Relaxed surfaces of GaPd5As (P4/mmm)

Miller indices refer to the conventional cell with roughly a = 4.0 Å, c = 6.7 Å. A slab's termination, or an adsorbate's site, needn't be the most stable one. Unless it was free, the lattice is the bulk crystal's, which may come from another functional.

A (112) slab with O added as an adsorbate (As4Ga4OPd20), relaxed in RPBE with the first 14 atoms held:
29
Lattice="5.6953 0 0 0 9.0302 0 0 0 21.1762" pbc="T T F"
As 0 0.959 5.909
Pd 1.409 3.134 5.996
Pd 4.287 3.134 5.996
Pd 2.848 5.462 6.104
Ga 0 5.449 6.204
Pd 1.377 7.853 6.201
Pd 4.319 7.853 6.201
Pd 1.418 1.184 8
Pd 4.277 1.184 8
As 2.848 8.167 8.178
Ga 2.848 3.64 8.256
Pd 0 3.576 8.375
Pd 1.429 6.036 8.429
Pd 4.267 6.036 8.429
Pd 2.844 1.916 10.31
Pd 1.442 8.487 10.294
Pd 4.276 8.497 10.286
Ga 0.031 1.843 10.443
As 0.009 6.385 10.482
Pd 4.249 4.331 10.634
Pd 1.398 4.288 10.679
Pd 1.422 6.577 12.502
Pd 4.215 6.595 12.476
Pd 4.333 2.436 12.644
Ga 3.057 8.939 12.601
Pd 1.493 2.424 12.746
As 2.845 4.508 12.737
Pd 5.647 9.029 12.669
O 1.696 0.517 13.734

A (112) slab with O added as an adsorbate (As4Ga4OPd20), relaxed in RPBE with the first 14 atoms held:
29
Lattice="5.6953 0 0 0 9.0302 0 0 0 21.1762" pbc="T T F"
As 0 0.959 5.909
Pd 1.409 3.134 5.996
Pd 4.287 3.134 5.996
Pd 2.848 5.462 6.104
Ga 0 5.449 6.204
Pd 1.377 7.853 6.201
Pd 4.319 7.853 6.201
Pd 1.418 1.184 8
Pd 4.277 1.184 8
As 2.848 8.167 8.178
Ga 2.848 3.64 8.256
Pd 0 3.576 8.375
Pd 1.429 6.036 8.429
Pd 4.267 6.036 8.429
Pd 2.8 1.925 10.287
Pd 1.394 8.481 10.291
Pd 4.223 8.509 10.306
Ga 5.68 1.827 10.397
As 5.675 6.382 10.501
Pd 4.238 4.296 10.625
Pd 1.384 4.338 10.702
Pd 4.186 6.535 12.45
Pd 1.436 6.533 12.548
Ga 3.027 0.111 12.624
Pd 4.276 2.355 12.643
Pd 1.384 2.328 12.66
As 2.84 4.425 12.739
Pd 5.61 8.955 12.702
O 1.681 8.374 13.685
